Relaxed surfaces of Zr5Si4 (P41212)

Miller indices refer to the conventional cell with roughly a = 7.1 Å, c = 13.1 Å. A slab's termination, or an adsorbate's site, needn't be the most stable one. Unless it was free, the lattice is the bulk crystal's, which may come from another functional.

A (115) slab (80 Si and 100 Zr atoms), relaxed in r2SCAN with the first 59 atoms held:
180
Lattice="10.0981 0 0 5.0491 28.4247 0 0 0 26.2126" pbc="T T F"
Zr 5.775 18.078 11.05
Si 6.83 2.208 11.105
Si 8.846 5.556 11.083
Zr 13.368 22.602 11.051
Zr 8.328 15.285 11.16
Zr 10.098 28.366 11.216
Zr 1.779 5.716 11.376
Si 11.875 12.007 11.422
Si 6.302 22.75 11.352
Si 8.321 26.202 11.43
Zr 4.311 2.904 11.497
Zr 9.372 2.935 11.531
Si 10.386 22.809 11.476
Zr 1.77 0.155 11.636
Si 13.366 25.282 11.752
Zr 13.372 19.474 12.141
Si 3.268 13.666 12.53
Zr 6.819 10.369 12.646
Zr 4.323 7.588 12.75
Zr 9.36 7.62 12.784
Si 10.386 16.139 12.806
Zr 6.828 4.808 12.905
Si 8.321 12.746 12.851
Si 6.302 16.198 12.93
Si 11.875 26.941 12.86
Zr 10.098 10.582 13.065
Zr 8.328 23.663 13.121
Si 3.797 4.968 13.199
Si 1.781 8.316 13.176
Zr 3.27 16.346 13.23
Zr 5.775 20.87 13.232
Si 9.81 1.005 13.283
Zr 1.776 3.02 13.301
Si 9.81 5.034 13.319
Zr 5.788 13.584 13.325
Zr 10.837 20.88 13.277
Si 3.797 1.071 13.403
Zr 10.824 13.594 13.37
Zr 8.319 18.118 13.372
Si 6.83 26.148 13.425
Zr 3.279 10.801 13.481
Zr 5.049 23.882 13.537
Zr 6.828 1.231 13.697
Si 6.826 7.522 13.742
Si 11.351 18.265 13.672
Si 5.337 18.325 13.796
Si 13.37 21.717 13.751
Zr 14.409 26.844 13.817
Zr 9.372 26.876 13.851
Zr 11.868 24.095 13.956
Si 8.317 20.798 14.072
Zr 8.322 14.99 14.461
Si 8.317 9.182 14.85
Zr 1.77 5.885 14.966
Zr 4.311 3.135 15.105
Zr 9.372 3.104 15.071
Si 5.337 11.654 15.126
Si 3.272 8.262 15.171
Si 6.826 22.457 15.18
Zr 13.415 28.32 7.587
Zr 4.344 16.499 8.135
Si 8.263 21.583 8.143
Si 13.342 22.447 8.113
Si 6.826 7.165 8.226
Si 6.179 25.228 8.239
Si 10.422 25.177 8.207
Zr 9.428 16.551 8.267
Zr 6.758 19.347 8.365
Zr 10.028 19.522 8.383
Si 3.869 13.91 8.465
Zr 6.872 13.905 8.546
Si 11.932 17.431 8.498
Zr 11.86 12.012 8.605
Zr 5.778 22.595 8.636
Zr 0.71 1.417 8.664
Zr 5.757 1.492 8.674
Si 9.715 10.022 8.718
Si 9.68 14.029 8.74
Zr 10.819 22.581 8.697
Zr 3.36 4.259 8.791
Zr 10.141 4.426 8.835
Si 1.808 6.554 8.758
Si 3.922 10.048 8.803
Zr 13.358 25.166 8.841
Zr 8.285 27.067 8.943
Si 11.341 27.271 8.906
Si 8.302 2.244 8.954
Si 6.84 16.554 9.024
Zr 13.348 19.804 9.021
Zr 4.33 7.419 9.133
Zr 9.331 7.384 9.139
Si 5.316 27.278 9.064
Zr 6.803 9.978 9.173
Si 3.257 1.365 9.478
Zr 6.818 4.625 9.482
Zr 8.302 23.964 9.673
Zr 11.889 14.849 10.201
Si 8.341 18.125 10.244
Zr 4.311 12.114 10.447
Zr 9.379 12.08 10.442
Zr 1.783 9.279 10.519
Si 3.278 17.234 10.517
Si 5.375 20.644 10.495
Si 1.742 3.004 10.56
Si 11.279 20.663 10.587
Zr 5.07 15.068 10.722
Zr 13.378 28.116 10.765
Si 8.859 9.437 10.891
Si 6.825 12.693 10.895
Zr 10.813 25.359 10.915
Si 4.714 5.517 10.969
Zr 6.81 7.496 10.995
Si 4.727 9.503 11
Zr 10.841 18.052 10.996
Zr 8.323 20.787 10.964
Zr 5.782 25.37 10.955
Zr 1.775 0.345 15.203
Si 11.379 11.698 15.269
Zr 5.048 6.084 15.424
Zr 13.361 19.145 15.423
Si 8.903 0.492 15.547
Si 6.842 3.843 15.506
Zr 8.324 11.859 15.488
Zr 10.848 16.367 15.534
Si 4.712 0.522 15.63
Zr 10.826 9.115 15.636
Zr 3.281 13.674 15.637
Zr 5.8 16.409 15.603
Si 9.779 24.961 15.599
Zr 11.866 26.965 15.61
Zr 5.767 9.113 15.683
Si 11.874 21.767 15.706
Si 13.91 25.026 15.714
Zr 8.297 6.335 15.939
Zr 10.12 19.387 15.877
Si 1.742 3.05 16.05
Si 6.234 13.797 16.011
Si 10.433 13.807 16.108
Si 8.341 17.221 16.085
Zr 6.831 25.184 16.084
Zr 9.36 22.346 16.157
Zr 4.329 22.377 16.157
Si 3.301 16.331 16.359
Zr 6.843 19.605 16.4
Zr 3.26 10.492 16.941
Zr 6.816 1.395 17.111
Si 3.248 4.648 17.192
Si 10.488 7.151 17.402
Zr 11.852 24.472 17.425
Si 8.284 3.741 17.539
Zr 9.377 27.043 17.464
Zr 14.381 27.073 17.474
Zr 8.303 14.646 17.576
Si 11.89 17.898 17.572
Si 6.248 7.227 17.683
Zr 3.267 7.409 17.666
Zr 10.141 1.633 17.769
Zr 3.365 1.776 17.815
Zr 8.322 9.269 17.8
Si 8.975 24.412 17.796
Si 6.859 27.915 17.834
Zr 5.782 4.56 17.941
Zr 5.774 11.875 17.893
Si 4.627 20.424 17.85
Si 4.671 24.433 17.884
Zr 10.747 4.616 17.959
Zr 10.84 11.84 17.958
Zr 6.812 22.451 17.992
Si 6.888 17.021 18.103
Si 8.921 20.545 18.136
Zr 11.918 20.55 18.053
Zr 4.98 14.936 18.216
Zr 11.815 15.109 18.239
Zr 4.382 17.905 18.333
Si 11.253 9.197 18.357
Si 5.378 9.288 18.396
Si 8.3 11.965 18.434
Si 11.872 27.289 18.376
Si 3.218 12.876 18.467
Zr 9.396 17.957 18.47

A (213) slab (64 Si and 80 Zr atoms), relaxed in r2SCAN with the first 61 atoms held:
144
Lattice="15.9665 0 0 -3.1933 16.1991 0 0 0 25.3088" pbc="T T F"
Zr -0.945 8.018 10.757
Zr 7.528 5.506 10.85
Si 1.443 6.524 10.876
Si 4.974 4.708 10.968
Zr 9.668 7.687 11.101
Zr 2.052 13.761 11.063
Si 1.595 2.522 11.174
Zr 12.128 3.121 11.192
Si 1.887 8.95 11.23
Si -1.595 10.667 11.236
Zr 6.948 11.825 11.221
Si 12.013 14.693 11.203
Zr 7.332 0.295 11.27
Zr 11.843 9.903 11.324
Si -0.485 12.896 11.321
Zr 4.322 7.357 11.446
Zr -0.48 4.541 11.539
Zr 9.492 16.066 11.483
Si 6.693 3.037 11.644
Si 10.065 5 11.598
Zr -1.128 15.638 11.693
Zr 10.06 12.815 11.776
Si 4.606 13.409 11.788
Si 10.206 1.135 11.851
Zr 4.124 2.209 11.877
Zr 12.302 6.419 12.17
Si 5.76 9.605 12.356
Zr 6.858 14.665 12.371
Si 7.147 7.54 12.494
Zr 2.632 4.773 12.65
Zr 0.674 10.82 12.65
Si 1.75 15.931 12.659
Si 14.08 2.012 12.814
Zr 8.906 3.108 13.178
Si 2.887 12.263 13.179
Zr 13.419 12.719 13.235
Zr 8.634 9.906 13.332
Zr 1.141 7.394 13.425
Si 14.554 6.597 13.543
Si 11.023 8.413 13.451
Zr 11.632 15.65 13.638
Si 11.175 4.411 13.749
Zr 3.281 9.575 13.676
Si 8.82 0.383 13.779
Zr 0.945 2.183 13.845
Zr 5.741 5.009 13.767
Si 11.467 10.838 13.805
Si 7.985 12.556 13.811
Zr 0.562 13.713 13.796
Zr 5.456 11.791 13.899
Si 9.095 14.784 13.896
Zr 13.901 9.246 14.021
Zr 6.299 1.756 14.058
Zr 9.1 6.43 14.114
Si 0.307 4.926 14.219
Si 3.679 6.888 14.173
Zr 11.645 1.327 14.268
Si 3.82 3.024 14.426
Zr 3.673 14.703 14.351
Si -1.781 15.297 14.363
Zr 13.703 4.097 14.452
Zr 15.434 1.064 7.543
Zr 13.542 7.174 7.581
Si 7.84 14.302 7.771
Si -0.275 8.66 8.063
Zr 2.627 15.317 8.163
Zr 13.871 3.671 8.267
Si 7.757 4.626 8.268
Zr 10.254 8.928 8.421
Si 11.33 2.84 8.489
Zr 0.05 5.894 8.51
Zr 8.272 11.811 8.468
Si 7.882 0.659 8.6
Zr 5.509 6.21 8.569
Si 8.367 6.936 8.589
Zr 13.385 9.992 8.614
Si 2.549 12.683 8.642
Zr 2.237 7.998 8.718
Si 4.701 8.8 8.827
Si 5.759 11.028 8.76
Zr 2.455 1.219 8.929
Si 0.49 3.148 8.896
Zr -0.088 14.179 8.851
Zr 10.485 14.623 8.861
Si 13.092 1.185 8.98
Zr 5.884 2.686 9.087
Zr 10.772 5.46 9.063
Si 10.942 11.573 9.067
Si -2.606 15.385 9.073
Zr 10.503 0.26 9.245
Zr 5.304 13.74 9.167
Zr 2.75 4.542 9.55
Zr 0.541 10.894 9.469
Si 12.229 7.753 9.803
Zr 8.991 2.858 9.931
Si 13.569 5.687 9.908
Zr 13.219 12.765 9.863
Zr 7.076 8.904 9.97
Si 8.127 13.995 10.115
Si 4.528 0.099 10.204
Zr 15.301 1.216 10.582
Si 9.267 10.39 10.603
Zr 3.803 10.842 10.683
Zr 5.891 8.36 14.873
Si -0.632 11.496 14.982
Zr 3.669 0.358 15.118
Si 0.73 9.424 15.106
Si 14.471 1.616 15.23
Zr 10.289 12.723 15.192
Zr 12.213 6.664 15.327
Si 7.701 3.944 15.355
Zr 2.449 5.054 15.737
Zr 2.227 11.806 15.737
Zr 7.014 14.519 15.688
Si 12.525 14.154 15.792
Si 8.273 8.473 15.935
Zr 10.727 9.36 16.09
Zr -0.605 6.932 16.157
Si 4.583 10.407 16.165
Zr 8.439 1.376 16.278
Zr 10.418 4.052 16.334
Si 4.796 6.175 16.293
Zr 7.468 11.152 16.315
Si 4.882 12.853 16.293
Si 1.718 14.406 16.348
Si 2.417 2.411 16.435
Zr 2.817 8.278 16.406
Zr 12.889 11.439 16.362
Si 5.999 0.361 16.496
Zr -0.839 13.67 16.474
Zr 10.099 15.569 16.47
Zr 0.527 0.46 16.561
Zr 5.355 3.117 16.675
Zr -0.108 3.599 16.695
Si 9.91 6.801 16.744
Si 13.335 8.729 16.729
Si 11.01 0.917 16.905
Si 13.386 4.921 17.042
Zr 7.374 6.079 16.977
Zr -0.536 10.127 17.32
Zr 13.195 2.327 17.398
Si 8.728 13.333 17.371
Si 9.954 11.408 17.553
Si 7.946 3.613 17.688

A (213) slab (64 Si and 80 Zr atoms), relaxed in r2SCAN with the first 61 atoms held:
144
Lattice="15.9665 0 0 -3.1933 16.1991 0 0 0 25.3086" pbc="T T F"
Zr 11.828 13.683 10.757
Zr 4.335 11.171 10.85
Si -1.75 12.19 10.876
Si 1.781 10.374 10.968
Zr 2.052 3.228 11.063
Zr 6.475 13.352 11.101
Si 14.372 0.134 11.236
Zr 6.948 1.291 11.221
Si 12.013 4.16 11.203
Si -1.599 8.188 11.174
Zr 8.935 8.786 11.192
Si -1.307 14.615 11.23
Si 15.481 2.362 11.321
Zr 4.139 5.96 11.27
Zr 8.65 15.568 11.324
Zr 1.128 13.023 11.446
Zr 9.492 5.533 11.482
Zr 12.293 10.207 11.539
Si 3.5 8.703 11.644
Si 6.872 10.665 11.598
Zr 14.838 5.104 11.693
Zr 10.06 2.281 11.776
Si 4.606 2.875 11.788
Si 7.013 6.801 11.851
Zr 0.93 7.874 11.877
Zr 9.109 12.084 12.17
Zr 6.858 4.131 12.37
Si 2.567 15.27 12.356
Si 3.953 13.206 12.494
Zr -0.562 10.439 12.65
Zr 0.674 0.287 12.65
Si 1.75 5.397 12.659
Si 10.887 7.678 12.814
Si 2.887 1.729 13.179
Zr 13.419 2.185 13.235
Zr 5.712 8.773 13.178
Zr 5.441 15.572 13.332
Zr -2.052 13.06 13.425
Si 11.361 12.262 13.543
Si 7.83 14.078 13.451
Zr 11.632 5.116 13.638
Si 7.981 10.076 13.749
Zr 0.088 15.241 13.676
Si 11.467 0.305 13.805
Si 7.985 2.022 13.811
Zr 0.562 3.179 13.796
Si 5.626 6.048 13.778
Zr 13.719 7.849 13.845
Zr 2.548 10.675 13.767
Zr 5.456 1.258 13.899
Si 9.095 4.251 13.896
Zr 10.708 14.911 14.021
Zr 3.105 7.421 14.058
Zr 5.907 12.095 14.114
Si 13.08 10.591 14.219
Si 0.485 12.554 14.173
Zr 8.452 6.992 14.268
Zr 3.673 4.17 14.351
Si 14.186 4.764 14.363
Si 0.626 8.689 14.426
Zr 10.51 9.763 14.452
Zr 10.344 12.82 7.578
Si 7.845 3.78 7.78
Si 12.491 14.318 8.058
Zr 2.635 4.775 8.166
Zr 10.705 9.289 8.287
Si 4.55 10.293 8.267
Zr 7.057 14.601 8.431
Zr 8.279 1.285 8.468
Si 8.126 8.512 8.476
Zr 12.825 11.56 8.526
Si 2.546 2.148 8.642
Si 4.664 6.363 8.592
Zr 2.31 11.884 8.569
Si 5.171 12.6 8.592
Zr 10.194 15.652 8.614
Zr -0.956 13.667 8.718
Si 5.764 0.496 8.76
Si 1.504 14.472 8.822
Zr -0.09 3.631 8.852
Zr 10.469 4.069 8.869
Zr -0.765 6.878 8.935
Si 13.261 8.871 9.05
Si 10.938 1.054 9.074
Si 9.795 6.915 9.112
Zr 2.669 8.356 9.09
Zr 7.594 11.128 9.06
Zr 5.301 3.2 9.166
Si 13.382 4.825 9.157
Zr 7.279 5.927 9.259
Zr 0.536 0.356 9.471
Zr -0.429 10.218 9.555
Si 9.038 13.419 9.802
Zr 13.22 2.216 9.878
Zr 5.795 8.532 9.931
Si 10.373 11.333 9.903
Zr 3.879 14.569 9.964
Si 8.127 3.464 10.125
Si 1.325 5.769 10.192
Zr 12.079 6.876 10.443
Si 6.068 16.056 10.61
Zr 3.801 0.306 10.677
Zr 2.73 13.99 14.779
Si 15.33 0.96 14.982
Zr 0.474 6.022 15.118
Si -2.472 15.099 15.096
Zr 10.285 2.189 15.193
Si 11.275 7.283 15.229
Zr 9.008 12.335 15.327
Si 4.498 9.546 15.356
Zr 2.243 1.26 15.74
Zr 7.03 3.986 15.699
Zr -0.731 10.726 15.745
Si 12.525 3.619 15.786
Zr 7.507 15.02 16.087
Zr 12.146 12.594 16.162
Si 4.975 14.117 16.247
Si 1.442 16.028 16.209
Zr 7.476 0.627 16.295
Si 4.907 2.299 16.314
Si 1.716 3.858 16.342
Zr 5.253 6.986 16.271
Zr 7.226 9.699 16.344
Zr 12.88 0.902 16.36
Si -0.774 8.077 16.436
Zr -0.383 13.976 16.415
Zr 15.124 3.133 16.472
Zr 10.102 5.036 16.473
Si 2.805 6 16.484
Si 1.596 11.934 16.462
Zr 13.299 6.131 16.559
Zr 2.175 8.743 16.686
Zr 12.667 9.272 16.687
Si 10.118 14.401 16.723
Si 6.72 12.446 16.759
Si 7.829 6.587 16.908
Si 10.19 10.586 17.043
Zr 4.198 11.618 17.001
Zr 12.229 15.782 17.315
Si 8.733 2.801 17.39
Zr 10.012 7.992 17.405
Si 9.963 0.881 17.57
Si 4.774 9.17 17.7
Zr 2.596 14.126 17.742

A (114) slab (64 Si and 80 Zr atoms), relaxed in r2SCAN with the first 58 atoms held:
144
Lattice="10.0981 0 0 0 24.0525 0 0 0 25.9776" pbc="T T F"
Si 8.317 3.817 11.194
Si 5.337 6.305 11.23
Zr 0.726 11.055 11.198
Zr 5.788 11.069 11.242
Zr 0 14.082 11.211
Zr 4.323 17.092 11.235
Zr 9.36 17.058 11.205
Si 1.253 6.376 11.348
Zr 1.77 0.546 11.628
Si 3.272 2.932 11.603
Zr 8.319 6.552 11.633
Zr 3.27 8.329 11.603
Si 8.321 11.949 11.633
Zr 6.819 14.335 11.608
Si 6.302 8.505 11.887
Zr 5.049 0.799 12.024
Zr 0.738 3.812 11.993
Zr 5.775 3.826 12.038
Si 0.288 8.576 12.005
Si 3.268 11.064 12.041
Zr 9.372 21.841 12
Zr 4.311 21.876 12.031
Zr 8.328 1.057 12.417
Zr 1.779 19.089 12.422
Si 6.83 22.607 12.354
Si 8.846 19.276 12.699
Si 4.761 19.354 12.813
Zr 3.273 5.321 12.989
Si 1.777 12.823 12.984
Zr 6.825 17.347 12.989
Si 1.777 21.871 12.993
Si 4.761 15.34 13.165
Si 8.846 15.418 13.278
Zr 8.328 9.584 13.56
Si 6.83 12.087 13.623
Zr 1.779 15.605 13.555
Zr 5.775 6.815 13.94
Zr 4.311 12.818 13.947
Si 3.268 23.63 13.936
Si 0.288 2.065 13.972
Zr 0.738 6.829 13.984
Zr 5.049 9.843 13.953
Zr 9.372 12.853 13.977
Si 6.302 2.136 14.09
Zr 8.319 4.09 14.345
Zr 1.77 10.095 14.35
Si 8.321 22.745 14.345
Zr 3.27 2.312 14.375
Si 3.272 7.709 14.375
Zr 6.819 20.359 14.37
Si 1.253 4.265 14.63
Si 5.337 4.337 14.747
Zr 4.323 17.602 14.742
Zr 5.788 23.625 14.736
Si 8.317 6.824 14.783
Zr 9.36 17.636 14.773
Zr 0 20.612 14.767
Zr 0.726 23.639 14.78
Zr 6.883 1.588 7.514
Si 1.799 21.045 7.54
Si 4.694 23.956 7.726
Si 9.007 23.963 7.826
Si 6.874 20.411 8.128
Zr 1.774 23.879 8.168
Zr 8.419 18.148 8.376
Zr 5.093 18.305 8.405
Zr 4.311 21.334 8.424
Zr 9.392 21.348 8.413
Si 0.317 10.612 8.525
Si 6.207 10.707 8.548
Zr 5.699 15.317 8.506
Zr 0.731 15.362 8.527
Si 3.236 7.945 8.702
Si 8.239 7.019 8.786
Si 3.231 16.226 8.837
Si 1.19 12.739 9.039
Zr 1.772 18.61 9.035
Zr 3.27 10.69 9.103
Zr 8.32 12.557 9.068
Zr 6.756 4.73 9.163
Zr 10.015 5.005 9.226
Zr 5.772 8.119 9.207
Zr 4.413 2.127 9.262
Zr 0.708 8.073 9.251
Si 5.436 12.841 9.291
Si 8.299 15.346 9.285
Zr 9.389 2.06 9.393
Si 1.82 2.838 9.481
Zr 6.841 23.318 9.636
Zr 3.237 5.354 9.823
Si 3.825 23.552 9.965
Zr 8.3 9.553 10.083
Si 9.808 23.573 10.081
Si 6.85 2.029 10.218
Si 6.792 17.055 10.257
Zr 1.782 21.591 10.266
Si 9.766 19.615 10.424
Si 3.859 19.657 10.502
Zr 3.251 13.795 10.68
Zr 6.825 19.835 10.839
Si 1.793 16.318 10.877
Zr 6.82 14.864 15.136
Si 1.796 18.405 15.11
Zr 3.283 20.911 15.202
Si 3.864 15.051 15.469
Si 9.771 15.091 15.546
Si 6.836 8.573 15.729
Zr 1.776 13.144 15.69
Si 6.795 17.631 15.715
Zr 8.303 1.088 15.884
Si 9.804 11.117 15.883
Si 3.797 11.176 15.99
Zr 3.247 5.331 16.139
Zr 6.823 11.335 16.414
Si 1.808 7.846 16.5
Si 8.313 19.367 16.634
Zr 0.72 2.561 16.721
Zr 10.036 5.626 16.732
Zr 4.399 8.594 16.746
Zr 9.333 8.59 16.663
Zr 5.776 2.555 16.776
Zr 6.771 5.817 16.764
Si 5.321 21.909 16.808
Zr 3.261 24.038 16.826
Zr 1.784 16.125 16.936
Zr 8.287 22.128 16.905
Si 1.25 21.93 16.96
Si 8.265 3.597 17.192
Si 3.242 2.767 17.286
Si 3.263 18.54 17.252
Si 6.183 24.03 17.428
Si 0.327 0.027 17.457
Zr 4.298 13.384 17.542
Zr 9.391 13.362 17.546
Zr 0.714 19.322 17.455
Zr 5.769 19.395 17.452
Zr 5.109 16.378 17.582
Zr 8.403 16.543 17.6
Zr 1.763 10.864 17.798
Si 6.87 14.248 17.834
Si 9.065 10.776 18.119
Si 4.582 10.804 18.205
Si 1.789 13.699 18.42
Zr 3.321 21.011 18.378

A (211) slab (64 Si and 80 Zr atoms), relaxed in r2SCAN with the first 53 atoms held:
144
Lattice="14.887 0 0 6.8498 14.4226 0 0 0 27.2449" pbc="T T F"
Zr 10.911 5.521 11.506
Zr 9.012 0.504 11.699
Zr 15.124 2.676 11.671
Zr 17.71 12.178 11.821
Zr 4.674 9.432 11.933
Zr 3.275 4.266 11.996
Zr 13.47 7.222 12.008
Zr 7.401 14.064 11.966
Si 8.327 6.311 12.076
Si 13.414 13.394 12.109
Zr 7.747 10.983 12.249
Zr 5.635 1.573 12.302
Zr 10.072 8.327 12.561
Si 10.434 2.956 12.737
Si 15.207 5.148 12.698
Si 10.489 10.929 12.772
Si 20.293 12.266 12.792
Zr 12.383 0.475 12.943
Si 4.599 6.824 13
Zr 6.333 4.684 13.201
Zr 16.797 7.193 13.227
Si 14.762 9.101 13.345
Si 17.128 9.881 13.329
Si 8.068 2.545 13.4
Zr 15.151 11.743 13.541
Si 9.135 12.8 13.704
Zr 2.562 1.055 13.797
Zr 12.759 4.015 13.808
Si 14.707 1.532 14.017
Si 11.7 6.646 13.955
Si 16.921 13.712 14.038
Zr 7.034 7.796 14.093
Zr 11.824 12.807 14.137
Si 4.203 3.103 14.332
Si 6.106 10.399 14.284
Zr 9.388 5.1 14.417
Zr 7.486 0.077 14.608
Zr 12.437 9.483 14.801
Zr 18.548 11.655 14.773
Zr 14.285 6.735 14.923
Zr 16.136 3.989 15.035
Zr 10.045 1.778 15.11
Zr 18.863 8.62 15.068
Zr 6.7 13.245 15.098
Si 4.903 0.867 15.178
Si 9.989 7.95 15.21
Zr 4.322 5.539 15.351
Zr 9.06 10.552 15.404
Zr 6.647 2.883 15.662
Si 13.859 11.935 15.839
Si 18.632 14.127 15.8
Si 7.064 5.485 15.874
Si 16.868 6.823 15.894
Si 8.926 9.116 7.589
Zr 9.25 11.77 7.581
Si 11.712 3.18 7.72
Si 6.737 12.63 7.838
Zr 12.558 0.61 7.907
Zr 11.575 9.152 7.949
Si 6.384 7.044 8.032
Si 16.874 9.932 8.073
Zr 7.046 4.434 8.318
Si 10.765 13.923 8.264
Zr 14.342 10.869 8.432
Zr 9.548 1.533 8.617
Zr 3.919 8.125 8.561
Zr 14.272 3.225 8.652
Zr 3.943 5.089 8.798
Zr 12.43 5.825 8.83
Zr 16.912 12.633 8.832
Si 9.96 4.414 8.87
Si 11.728 11.684 8.893
Zr 1.244 0.444 9.005
Zr 6.665 9.838 9.007
Zr 4.398 1.95 9.148
Zr 9.031 7.01 9.329
Si 13.841 8.305 9.429
Zr 13.394 13.774 9.373
Si 1.996 3.27 9.544
Si 18.597 10.564 9.635
Si 7.088 1.916 9.755
Si 8.009 12.271 9.906
Zr 15.772 5.847 10.036
Zr 9.735 10.123 10.118
Zr 20.208 12.677 10.132
Si 11.3 0.109 10.271
Si 13.685 0.952 10.279
Si 11.502 7.985 10.303
Zr 11.694 2.78 10.453
Si 5.657 3.837 10.608
Zr 5.981 6.495 10.669
Si 18.126 6.985 10.845
Zr 16.146 9.43 10.767
Si 15.109 12.089 10.777
Zr 8.398 3.843 11.04
Si 13.494 4.669 10.974
Zr 10.475 13.213 11.038
Si 2.719 1.454 11.195
Si 7.607 8.55 11.275
Zr 12.811 10.512 11.288
Zr 15.811 9.52 15.974
Si 1.168 1.401 16.119
Zr 13.36 1.753 16.324
Zr 9.748 13.649 16.279
Si 11.339 3.639 16.398
Si 13.738 4.418 16.435
Si 11.51 11.486 16.559
Zr 11.696 6.289 16.694
Si 5.743 7.388 16.833
Zr 16.206 12.989 16.824
Zr 5.972 10.067 16.937
Si 8.294 1.221 17.068
Zr 3.612 2.387 17.065
Si 13.538 8.304 17.103
Si 18.121 10.529 17.124
Zr 8.455 7.352 17.252
Si 7.649 12.144 17.481
Zr 12.808 14.045 17.497
Si 2.721 5.008 17.593
Zr 8.875 3.968 17.741
Zr 10.952 9.027 17.844
Zr 15.061 6.184 17.896
Zr 10.886 1.323 18.092
Zr 18.186 7.845 18.056
Zr 19.46 12.894 18.1
Zr 15.531 3.177 18.206
Si 8.389 9.936 18.243
Zr 13.604 10.732 18.229
Si 6.297 2.323 18.328
Zr 5.722 5.042 18.267
Zr 0.905 0.198 18.46
Si 15.49 8.71 18.692
Si 3.591 0.24 18.827
Zr 10.175 11.99 18.764
Zr 12.451 3.972 18.851
Si 10.262 6.039 18.955
Si 13.45 1.406 19.07
Si 19.299 10.201 19.222
Si 14.721 12.86 19.337
Zr 6.442 8.239 19.362
Zr 16.707 10.9 19.405
Si 17.07 13.54 19.449
Si 7.954 5.936 19.533
Zr 8.275 1.032 19.678
